Relaxed surfaces of TeBi2Ba4 (I-42d)

Miller indices refer to the conventional cell with roughly a = 10.5 Å, c = 10.5 Å. A slab's termination, or an adsorbate's site, needn't be the most stable one. Unless it was free, the lattice is the bulk crystal's, which may come from another functional.

A (100) slab (16 Ba, 8 Bi and 4 Te atoms), relaxed in r2SCAN:
28
Lattice="10.6411 0 0 0 10.6102 0 0 0 26.4411" pbc="T T F"
Te 5.725 2.799 7.97
Ba 8.875 3.651 8.704
Ba 6.586 10.144 8.702
Bi 8.047 6.946 9.41
Ba 4.753 5.848 9.603
Ba 0.737 7.326 10.063
Bi 1.379 4.004 10.515
Bi 3.724 9.244 10.452
Ba 4.483 2.102 11.056
Ba 0.816 0.701 11.624
Bi 7.995 1.354 11.681
Ba 8.752 4.741 12.53
Ba 7.287 8.616 12.457
Te 5.324 5.283 13.056
Te 0.003 7.98 13.385
Ba 3.431 8.521 13.911
Ba 1.966 4.646 13.984
Bi 2.675 1.299 14.76
Ba 6.136 1.951 14.817
Ba 9.803 0.55 15.385
Bi 6.7 9.259 15.926
Bi 9.045 4.019 15.989
Ba 6.057 5.937 16.378
Ba 10.073 7.415 16.838
Bi 2.727 6.317 17.031
Ba 1.265 3.119 17.739
Ba 3.554 9.612 17.737
Te 0.405 10.464 18.471

A (100) slab (16 Ba, 8 Bi and 4 Te atoms), relaxed in r2SCAN with the first 11 atoms held:
28
Lattice="10.6411 0 0 0 10.6102 0 0 0 25.9069" pbc="T T F"
Te 5.321 5.305 11.315
Te 0 7.958 11.315
Ba 1.906 4.693 12.081
Ba 3.415 8.57 12.081
Bi 2.66 1.326 12.686
Ba 9.875 0.613 13.221
Ba 6.087 2.04 13.221
Bi 9.27 3.979 13.975
Bi 6.692 9.284 13.975
Ba 6.087 5.918 14.73
Ba 9.875 7.345 14.73
Ba 4.554 5.93 8.114
Ba 0.766 7.333 8.114
Bi 1.673 4.109 8.535
Bi 3.647 9.154 8.535
Ba 0.752 0.841 9.461
Ba 4.568 1.811 9.461
Bi 7.981 1.326 10.012
Ba 8.732 4.573 10.657
Ba 7.23 8.689 10.657
Bi 2.66 6.631 14.936
Ba 2.021 3.349 15.877
Ba 3.3 9.914 15.877
Te 0.063 0.518 16.666
Te 5.258 2.135 16.666
Ba 8.394 3.369 17.303
Ba 7.568 9.894 17.303
Bi 7.981 6.631 17.608

A (112) slab (24 Ba, 12 Bi and 6 Te atoms), relaxed in r2SCAN with the first 18 atoms held:
42
Lattice="9.2065 0 0 0 15.0488 0 0 0 28.4303" pbc="T T F"
Ba 8.064 4.568 11.859
Ba 3.461 6.718 11.859
Ba 1.87 1.889 12.236
Ba 6.473 9.397 12.236
Te 4.639 3.762 13.439
Te 0.036 7.524 13.439
Ba 6.523 0.806 14.017
Ba 1.919 10.481 14.017
Bi 7.733 12.198 13.997
Bi 3.13 14.138 13.997
Bi 0.016 2.851 15.048
Bi 4.619 8.436 15.048
Ba 6.702 5.635 15.643
Ba 2.099 5.651 15.643
Ba 5.008 12.093 16.195
Ba 0.404 14.243 16.195
Ba 3.416 1.873 16.572
Ba 8.019 9.414 16.572
Ba 0.343 2.068 8.214
Ba 4.946 9.218 8.214
Te 2.882 0.214 9.252
Te 7.485 11.073 9.252
Ba 4.808 3.181 9.628
Ba 0.204 8.106 9.628
Bi 1.639 4.755 9.724
Bi 6.242 6.531 9.724
Bi 7.567 1.054 10.734
Bi 2.963 10.233 10.734
Ba 0.519 13.084 10.929
Ba 5.123 13.251 10.929
Te 1.53 11.39 17.857
Te 6.133 14.945 17.857
Ba 7.917 2.844 18.305
Ba 3.314 8.443 18.305
Bi 4.82 4.902 18.488
Bi 0.217 6.384 18.488
Bi 1.339 0.799 19.559
Bi 5.942 10.487 19.559
Ba 8.303 13.024 19.744
Ba 3.7 13.311 19.744
Ba 2.168 4.106 20.298
Ba 6.771 7.181 20.298

A (211) slab (24 Ba, 12 Bi and 6 Te atoms), relaxed in r2SCAN with the first 16 atoms held:
42
Lattice="9.2065 0 0 -0.0357 15.0269 0 0 0 28.7806" pbc="T T F"
Ba 1.223 9.301 12.196
Ba 5.777 11.386 12.242
Ba 2.688 14.077 12.547
Ba 7.323 6.556 12.552
Bi 9.169 12.228 13.738
Bi 4.623 8.472 13.806
Te 1.546 1.898 14.315
Bi 6.169 3.748 14.298
Ba 7.327 0.127 14.408
Ba 2.769 5.556 14.382
Te 0 7.535 15.401
Bi 4.566 13.2 15.417
Ba 2.54 10.389 15.932
Ba 7.143 10.381 15.918
Ba 4.315 1.795 16.539
Ba 8.869 3.88 16.584
Ba 2.929 3.9 8.22
Ba 8.533 6.779 8.44
Ba 4.277 13.967 8.483
Bi 1.79 0.915 9.413
Bi 6.038 4.779 9.364
Bi 3.021 11.254 9.927
Te 7.593 9.468 10.041
Ba 4.347 7.93 10.147
Ba 9.087 12.841 10.072
Bi 1.521 5.725 10.833
Te 6.237 14.884 11.053
Ba 8.621 2.752 11.258
Ba 4.174 2.748 11.686
Ba 5.834 6.592 16.973
Ba 1.15 13.942 17.422
Bi 3.063 4.696 17.995
Bi 7.701 1.051 18.173
Te 4.588 9.521 18.525
Ba 1.407 7.675 18.703
Bi 9.054 10.973 18.774
Ba 5.778 13.141 18.757
Te 3.367 0.415 19.767
Bi 7.935 5.683 19.842
Ba 5.574 3.137 20.043
Ba 0.948 2.832 20.094
Ba 7.064 8.93 20.613

A (213) slab (32 Ba, 16 Bi and 8 Te atoms), relaxed in r2SCAN with the first 27 atoms held:
56
Lattice="9.2065 0 0 -3.057 22.9858 0 0 0 28.712" pbc="T T F"
Ba 3.416 19.662 12.161
Bi 4.619 11.041 12.265
Ba 0.404 16.961 12.296
Ba 6.523 3.354 12.692
Ba 5.008 14.849 12.702
Bi 3.13 1.664 12.997
Bi 0.016 5.557 13.319
Ba 2.099 8.419 13.375
Ba 6.702 8.403 13.378
Bi 4.676 22.745 13.363
Ba -1.187 12.289 13.577
Te 6.185 18.05 13.696
Ba -1.138 21.062 13.706
Te 1.582 14.355 14.405
Ba 3.416 4.884 15
Ba 0.404 2.182 15.135
Bi 1.562 19.248 15.104
Ba 5.008 0.07 15.54
Ba 3.466 11.561 15.531
Bi 0.073 9.871 15.836
Bi 4.676 7.966 16.201
Bi 6.166 13.764 16.157
Ba -0.958 16.626 16.213
Ba 3.645 16.61 16.216
Ba 4.962 20.496 16.416
Te 6.185 3.271 16.534
Ba 8.069 6.284 16.545
Ba 1.948 18.71 8.225
Te 4.484 20.707 8.956
Bi 7.981 2.944 9.549
Ba 6.548 11.638 9.604
Ba 6.38 17.87 9.91
Ba 7.603 6.291 10.13
Bi 3.185 16.306 10.206
Ba 5.409 0.154 10.434
Ba -2.571 22.968 10.392
Bi -0.024 20.262 10.469
Bi -1.375 14.54 10.616
Ba 1.807 12.987 10.836
Ba 1.918 4.065 10.888
Te -0.195 9.762 10.918
Te 4.573 6.159 11.778
Te -1.492 22.712 17.234
Ba 6.394 10.478 17.741
Ba 0.624 13.242 17.761
Bi 1.363 4.469 18.127
Ba 2.172 8.255 18.336
Ba 0.171 19.811 18.346
Bi 6.203 17.984 18.584
Ba 8.303 1.706 18.823
Ba 3.72 2.02 18.762
Bi 1.65 16.336 19.078
Bi 2.853 22.16 19.065
Te 3.327 11.474 19.153
Ba 4.816 14.679 19.348
Ba 3.633 18.983 20.382

A (321) slab (32 Ba, 16 Bi and 8 Te atoms), relaxed in r2SCAN with the first 27 atoms held:
56
Lattice="9.2065 0 0 -3.1283 22.9476 0 0 0 28.7687" pbc="T T F"
Ba -1.919 19.267 12.168
Te 0 4.934 12.307
Ba 1.187 22.03 12.339
Ba 8.869 1.121 12.778
Ba 7.292 12.603 12.775
Te 1.511 14.36 13.018
Ba 2.54 7.636 13.369
Ba 7.143 7.631 13.354
Bi 4.566 10.493 13.396
Bi 6.133 16.179 13.351
Ba 5.781 3.706 13.587
Ba 2.733 17.939 13.776
Bi 4.587 20.911 13.762
Bi 3.055 1.665 14.407
Ba 1.173 11.075 15.011
Ba 4.28 13.838 15.182
Te -0.036 19.69 15.151
Ba 1.178 4.411 15.618
Ba -0.373 15.876 15.621
Te 4.603 6.168 15.861
Bi 7.659 2.301 16.239
Bi 0.019 7.987 16.195
Ba -2.099 22.386 16.197
Ba 2.504 22.392 16.213
Ba 5.745 18.462 16.43
Ba 5.826 9.747 16.619
Bi -1.527 12.719 16.606
Ba -0.385 20.222 8.248
Bi 6.252 18.256 8.849
Ba 7.261 4.474 9.617
Te 5.695 13.056 9.658
Ba 4.345 21.008 9.958
Ba 6.134 9.613 10.159
Ba -0.881 15.905 10.349
Te -1.619 22.618 10.281
Ba 4.114 16.118 10.353
Bi 6.091 1.471 10.556
Bi 1.503 18.671 10.58
Ba 2.924 3.084 10.898
Bi 4.765 6.246 10.956
Ba 2.635 11.909 10.978
Bi 0.014 9.85 11.691
Bi 3.032 16.282 17.247
Ba 4.043 2.685 17.849
Ba 7.542 5.528 17.92
Te 3.273 11.497 18.134
Ba 2.49 7.657 18.372
Ba 1.371 19.13 18.367
Te 4.57 21.025 18.61
Ba 0.903 14.014 18.835
Ba 5.56 14.383 18.869
Bi -1.312 16.943 19.128
Bi -0.127 22.453 19.116
Bi 1.427 4.557 19.289
Ba -0.041 1.45 19.408
Ba -2.137 19.992 20.482

A (001) slab (32 Ba, 16 Bi and 8 Te atoms), relaxed in r2SCAN with the first 18 atoms held:
56
Lattice="10.6411 0 0 0 21.2822 0 0 0 26.4102" pbc="T T F"
Bi 9.27 2.66 11.879
Bi 1.372 7.981 11.879
Bi 9.27 13.301 11.879
Bi 1.372 18.622 11.879
Ba 1.906 4.555 12.593
Ba 8.735 6.087 12.593
Ba 1.906 15.196 12.593
Ba 8.735 16.728 12.593
Te 5.321 5.321 13.205
Te 5.321 15.962 13.205
Ba 6.087 1.906 13.818
Ba 4.555 8.735 13.818
Ba 6.087 12.547 13.818
Ba 4.555 19.376 13.818
Bi 2.66 1.372 14.531
Bi 7.981 9.27 14.531
Bi 2.66 12.013 14.531
Bi 7.981 19.911 14.531
Te 0 0 8.212
Ba 10.177 3.243 8.603
Ba 0.464 18.039 8.603
Ba 0.676 7.061 8.697
Ba 9.965 14.221 8.697
Bi 2.775 4.365 9.161
Bi 8.023 6.456 9.158
Bi 2.618 14.826 9.158
Bi 7.866 16.917 9.161
Ba 6.051 3.349 9.974
Ba 4.736 7.207 10.039
Ba 5.905 14.076 10.039
Ba 4.59 17.933 9.974
Te 5.321 0 10.76
Te 5.321 10.641 10.831
Ba 1.963 0.703 11.034
Ba 8.678 20.579 11.034
Ba 8.621 9.817 11.181
Ba 2.021 11.466 11.181
Ba 0.803 8.614 15.21
Ba 9.838 12.668 15.21
Ba 9.927 1.944 15.403
Ba 0.714 19.338 15.403
Te 10.615 5.371 15.617
Te 0.026 15.911 15.617
Ba 3.349 4.555 16.413
Ba 7.206 5.874 16.388
Ba 3.435 15.409 16.388
Ba 7.292 16.727 16.413
Bi 4.186 8.041 17.249
Bi 6.455 13.241 17.249
Bi 6.237 2.748 17.271
Bi 4.404 18.534 17.271
Ba 7.106 9.923 17.711
Ba 3.535 11.359 17.711
Ba 3.295 0.456 17.824
Ba 7.346 20.827 17.824
Te 0 0 18.193

A (301) slab (32 Ba, 16 Bi and 8 Te atoms), relaxed in r2SCAN with the first 24 atoms held:
56
Lattice="10.6411 0 0 5.3205 16.7811 0 0 0 28.3354" pbc="T T F"
Ba 4.555 5.008 11.584
Ba 12.547 13.402 11.573
Bi 1.372 2.93 11.685
Ba 4.555 0.852 11.785
Ba 7.226 9.239 11.796
Ba 11.407 6.362 12.036
Bi 7.981 0.006 12.066
Te 5.321 12.578 12.105
Ba 8.735 12.917 13.026
Bi 3.949 7.961 13.367
Ba 8.735 3.006 13.707
Te 5.321 3.344 14.628
Ba 11.407 9.561 14.697
Bi 7.981 15.917 14.667
Ba 7.226 6.684 14.937
Ba 15.196 15.071 14.948
Bi 12.013 12.993 15.049
Ba 4.555 10.915 15.149
Ba 1.906 2.521 15.16
Bi 7.981 10.069 15.43
Ba 11.407 16.425 15.4
Te 10.641 5.86 15.469
Ba 3.415 6.198 16.39
Bi 9.27 1.243 16.731
Te 10.41 0.275 7.975
Ba 5.742 6.334 8.009
Bi 13.172 12.63 8.175
Ba 2.224 2.855 8.319
Bi 6.919 9.692 8.278
Ba 9.892 11.879 8.391
Ba 12.343 15.984 8.378
Ba 5.847 13.15 8.533
Ba 9.812 7.739 8.721
Te 5.56 2.723 8.787
Bi 2.42 6.402 8.778
Ba 8.832 2.696 9.796
Ba 3.413 9.682 9.916
Bi 9.155 14.765 9.976
Bi 7.996 5.855 11.195
Ba 6.058 16.228 11.227
Te 10.674 10.031 11.305
Ba 8.786 13.066 17.095
Ba 5.895 2.831 18.015
Bi 2.89 9.036 18.176
Te 5.238 13.62 18.166
Ba 7.389 16.739 18.191
Ba 9.937 4.229 18.334
Ba 9.962 8.412 18.362
Bi 6.917 6.189 18.586
Ba 12.413 12.237 18.638
Bi 2.603 3.475 18.797
Ba 6.344 10.006 18.808
Te 10.713 15.99 18.781
Ba 13.92 16.08 19.362
Bi 9.357 11.283 19.934
Ba 3.92 6.359 20.239

A (312) slab (32 Ba, 16 Bi and 8 Te atoms), relaxed in r2SCAN with the first 27 atoms held:
56
Lattice="9.2065 0 0 3.0213 22.9619 0 0 0 28.7905" pbc="T T F"
Ba 2.724 0.991 12.156
Bi 4.566 15.428 12.299
Ba 8.833 21.252 12.366
Ba 2.769 7.727 12.727
Ba 4.28 19.197 12.715
Bi 6.169 5.935 12.987
Ba 2.54 12.766 13.336
Ba 7.143 12.755 13.324
Te 1.546 4.122 13.354
Te 9.207 9.863 13.354
Ba 10.38 16.568 13.583
Bi 3.02 22.363 13.676
Ba 7.327 2.401 13.78
Bi 7.68 18.687 14.452
Ba 5.781 9.198 14.998
Bi 4.602 0.672 15.141
Ba 8.869 6.497 15.207
Ba 4.315 4.441 15.557
Ba 5.826 15.933 15.569
Bi 9.226 14.141 15.829
Te 4.603 12.328 16.195
Te 3.057 18.069 16.195
Ba 5.597 20.972 16.178
Ba 10.2 20.961 16.165
Ba 1.209 1.813 16.425
Bi 3.055 7.607 16.517
Ba 10.384 10.607 16.622
Ba 4.147 0.134 8.213
Bi 1.604 2.107 8.953
Bi 1.19 7.245 9.646
Ba 2.665 15.884 9.61
Ba 12.091 22.21 9.92
Ba 1.699 10.676 10.051
Bi 6.092 20.589 10.166
Ba 3.649 4.586 10.282
Ba 8.672 4.337 10.449
Te 6.133 1.566 10.561
Te 10.621 18.827 10.684
Ba 7.272 8.448 10.889
Bi 9.38 14.063 10.889
Ba 7.409 17.172 10.886
Bi 4.67 10.523 11.825
Bi 7.739 4.065 17.316
Ba 8.617 17.5 17.746
Ba 2.91 14.779 17.776
Bi 7.861 8.948 18.188
Ba 6.112 1.264 18.332
Ba 7.099 12.643 18.382
Bi 3.025 22.205 18.696
Ba 5.57 6.472 18.755
Ba 0.927 6.169 18.875
Te 3.329 3.421 19.087
Te 7.536 20.745 19.09
Bi 5.901 15.835 19.225
Ba 4.488 18.944 19.341
Ba 2.579 0.326 20.365

A (310) slab (32 Ba, 16 Bi and 8 Te atoms), relaxed in r2SCAN with the first 24 atoms held:
56
Lattice="10.6102 0 0 -5.3051 16.8251 0 0 0 28.4052" pbc="T T F"
Ba -0.613 7.083 11.608
Ba 2.04 15.51 11.601
Te 5.305 13.46 11.725
Ba 4.693 3.012 11.842
Ba 2.04 11.41 11.849
Ba 0.613 0.117 12.078
Bi 6.631 6.27 12.132
Bi -1.326 10.503 12.185
Ba 3.265 6.606 13.04
Te 7.958 1.683 13.407
Ba -2.04 13.584 13.775
Bi 3.979 9.688 14.63
Ba 0.613 3.248 14.737
Bi 1.326 13.92 14.682
Ba 4.693 0.353 14.973
Ba 7.345 8.78 14.966
Te 0 6.73 15.09
Ba 7.345 4.68 15.214
Ba 4.693 13.107 15.207
Ba 0.613 10.212 15.443
Bi 3.979 3.773 15.55
Bi -3.979 16.365 15.497
Ba 3.265 16.701 16.405
Te -2.653 11.778 16.772
Bi 6.777 10.637 8.04
Ba 0.918 16.653 8.036
Bi -1.012 6.296 8.107
Te 5.057 3.346 8.323
Ba -0.387 9.797 8.327
Ba 4.48 13.384 8.277
Ba 6.361 7.059 8.452
Ba 2.209 5.64 8.559
Ba 2.091 1.501 8.784
Bi 1.15 13.189 8.849
Bi 9.497 0.152 8.915
Ba -2.144 13.172 9.782
Ba 8.567 3.484 9.967
Te 2.688 8.484 10.178
Bi -1.343 16.433 11.209
Ba 5.915 9.936 11.302
Bi 1.292 3.796 11.402
Ba 3.247 6.905 17.157
Ba 0.808 13.298 18.099
Ba 2.01 2.083 18.242
Bi 9.046 2.788 18.235
Bi 6.709 7.36 18.237
Ba 4.462 10.483 18.281
Ba -3.284 14.716 18.34
Ba -0.477 6.147 18.612
Te -0.323 16.73 18.759
Ba 5.689 3.999 18.872
Bi 1.146 9.616 18.866
Bi 4.048 14.1 18.978
Ba -2.072 9.927 19.54
Te 2.548 4.91 19.882
Ba 8.046 0.153 20.283
